Relaxed structures from a DFT study of NO adsorbed on bare Pt(111)

They can include metastable forms and reference structures, such as a clean host or a free molecule. Learned potentials proposed many of the starting structures, and made any amorphous part.

A slab (NOPt64), relaxed in rev-vdW-DF2 with the first 32 atoms held:
66
Lattice="11.1835 0 0 -5.5917 9.6852 0 0 0 24.1752" pbc="T T F"
Pt 0 1.615 5.037
Pt 2.796 1.615 5.037
Pt 5.591 1.615 5.037
Pt 8.388 1.615 5.037
Pt -1.398 4.035 5.037
Pt 1.398 4.035 5.037
Pt 4.193 4.035 5.037
Pt 6.99 4.035 5.037
Pt -2.796 6.457 5.037
Pt 0 6.457 5.037
Pt 2.796 6.457 5.037
Pt 5.592 6.457 5.037
Pt -4.193 8.878 5.037
Pt -1.398 8.878 5.037
Pt 1.398 8.878 5.037
Pt 4.193 8.878 5.037
Pt 1.398 0.807 7.319
Pt 4.193 0.807 7.319
Pt 6.99 0.807 7.319
Pt 9.786 0.807 7.319
Pt 0 3.228 7.319
Pt 2.796 3.228 7.319
Pt 5.592 3.228 7.319
Pt 8.388 3.228 7.319
Pt -1.398 5.65 7.319
Pt 1.398 5.65 7.319
Pt 4.193 5.65 7.319
Pt 6.99 5.65 7.319
Pt -2.796 8.07 7.319
Pt 0 8.07 7.319
Pt 2.796 8.07 7.319
Pt 5.592 8.07 7.319
Pt 8.389 -0.001 9.569
Pt 11.183 -0.001 9.569
Pt 1.395 2.42 9.572
Pt 4.193 2.421 9.58
Pt 6.992 2.42 9.572
Pt -1.398 2.454 9.609
Pt -2.789 4.846 9.605
Pt -0.008 4.846 9.605
Pt 2.795 4.845 9.572
Pt 5.592 4.845 9.572
Pt -4.166 7.247 9.61
Pt 1.369 7.247 9.609
Pt -1.398 7.255 9.605
Pt 4.193 7.264 9.569
Pt -2.799 9.683 9.572
Pt 0.002 9.683 9.572
Pt 0.004 1.6 11.874
Pt 2.795 1.613 11.878
Pt 5.592 1.613 11.878
Pt 8.382 1.6 11.874
Pt 1.443 4.008 11.86
Pt 4.193 4.036 11.878
Pt 6.944 4.008 11.859
Pt 2.809 6.459 11.874
Pt 5.578 6.459 11.874
Pt -4.204 8.887 11.874
Pt -1.398 8.93 11.859
Pt 1.407 8.887 11.874
Pt 4.193 8.877 11.871
Pt -1.398 3.965 11.98
Pt -2.856 6.49 11.98
Pt 0.06 6.49 11.98
N -1.398 5.649 13.189
O -1.397 5.65 14.393

A slab (NOPt64), relaxed in vdW-DF2 with the first 32 atoms held:
66
Lattice="11.6431 0 0 -5.8215 10.0832 0 0 0 25.1688" pbc="T T F"
Pt 0 1.681 5.244
Pt 2.911 1.681 5.244
Pt 5.821 1.681 5.244
Pt 8.732 1.681 5.244
Pt -1.456 4.201 5.244
Pt 1.456 4.201 5.244
Pt 4.366 4.201 5.244
Pt 7.277 4.201 5.244
Pt -2.911 6.722 5.244
Pt 0 6.722 5.244
Pt 2.911 6.722 5.244
Pt 5.821 6.722 5.244
Pt -4.366 9.243 5.244
Pt -1.456 9.243 5.244
Pt 1.456 9.243 5.244
Pt 4.366 9.243 5.244
Pt 1.456 0.84 7.62
Pt 4.366 0.84 7.62
Pt 7.277 0.84 7.62
Pt 10.188 0.84 7.62
Pt 0 3.361 7.62
Pt 2.911 3.361 7.62
Pt 5.821 3.361 7.62
Pt 8.732 3.361 7.62
Pt -1.456 5.882 7.62
Pt 1.456 5.882 7.62
Pt 4.366 5.882 7.62
Pt 7.277 5.882 7.62
Pt -2.911 8.402 7.62
Pt 0 8.402 7.62
Pt 2.911 8.402 7.62
Pt 5.821 8.402 7.62
Pt 1.448 2.521 9.959
Pt 4.366 2.52 9.969
Pt 7.283 2.521 9.959
Pt -1.456 2.559 10.002
Pt -2.896 5.05 10.013
Pt -0.015 5.05 10.013
Pt 2.907 5.047 9.959
Pt 5.825 5.047 9.959
Pt -4.333 7.543 10.003
Pt -1.456 7.545 10.013
Pt 1.422 7.543 10.002
Pt 4.366 7.563 9.957
Pt -2.914 10.077 9.959
Pt 0.003 10.077 9.959
Pt 2.912 10.082 9.957
Pt 5.82 10.082 9.957
Pt 1.517 4.164 12.347
Pt 7.214 4.164 12.346
Pt -1.456 9.315 12.346
Pt 0.005 1.658 12.371
Pt 2.907 1.678 12.369
Pt 5.824 1.678 12.369
Pt 8.726 1.658 12.371
Pt 4.366 4.204 12.369
Pt 2.932 6.727 12.371
Pt 5.8 6.727 12.371
Pt 4.366 9.242 12.367
Pt -4.383 9.257 12.371
Pt 1.471 9.257 12.371
Pt -1.456 4.083 12.501
Pt -3.013 6.78 12.501
Pt 0.102 6.78 12.501
N -1.456 5.881 13.663
O -1.455 5.882 14.877

A slab (NOPt64), relaxed in RPBE with the first 32 atoms held:
66
Lattice="11.2922 0 0 -5.6461 9.7794 0 0 0 24.4104" pbc="T T F"
Pt 0 1.63 5.085
Pt 2.824 1.63 5.085
Pt 5.646 1.63 5.085
Pt 8.469 1.63 5.085
Pt -1.412 4.074 5.085
Pt 1.412 4.074 5.085
Pt 4.234 4.074 5.085
Pt 7.058 4.074 5.085
Pt -2.824 6.52 5.085
Pt 0 6.52 5.085
Pt 2.823 6.52 5.085
Pt 5.646 6.52 5.085
Pt -4.234 8.965 5.085
Pt -1.412 8.965 5.085
Pt 1.412 8.965 5.085
Pt 4.234 8.965 5.085
Pt 1.412 0.815 7.39
Pt 4.234 0.815 7.39
Pt 7.058 0.815 7.39
Pt 9.881 0.815 7.39
Pt 0 3.26 7.39
Pt 2.823 3.26 7.39
Pt 5.646 3.26 7.39
Pt 8.469 3.26 7.39
Pt -1.412 5.705 7.39
Pt 1.412 5.705 7.39
Pt 4.234 5.705 7.39
Pt 7.058 5.705 7.39
Pt -2.824 8.149 7.39
Pt 0 8.149 7.39
Pt 2.823 8.149 7.39
Pt 5.646 8.149 7.39
Pt 8.47 -0.001 9.66
Pt 11.291 -0.001 9.66
Pt 1.408 2.443 9.661
Pt 4.234 2.444 9.67
Pt 7.061 2.443 9.661
Pt -1.412 2.482 9.704
Pt -2.816 4.894 9.696
Pt -0.008 4.894 9.696
Pt 2.822 4.893 9.661
Pt 5.646 4.893 9.661
Pt -4.202 7.315 9.705
Pt -1.412 7.325 9.696
Pt 1.378 7.315 9.704
Pt 4.234 7.335 9.66
Pt -2.826 9.777 9.661
Pt 0.003 9.777 9.661
Pt 0.003 1.617 11.988
Pt 2.821 1.628 11.991
Pt 5.647 1.628 11.991
Pt 8.465 1.617 11.988
Pt 1.463 4.044 11.971
Pt 7.006 4.044 11.97
Pt 4.234 4.076 11.991
Pt 2.834 6.522 11.988
Pt 5.634 6.522 11.988
Pt -4.244 8.972 11.988
Pt -1.412 9.024 11.97
Pt 1.419 8.972 11.988
Pt 4.234 8.964 11.984
Pt -1.412 4.011 12.107
Pt -2.878 6.55 12.107
Pt 0.055 6.55 12.107
N -1.412 5.704 13.335
O -1.411 5.705 14.543
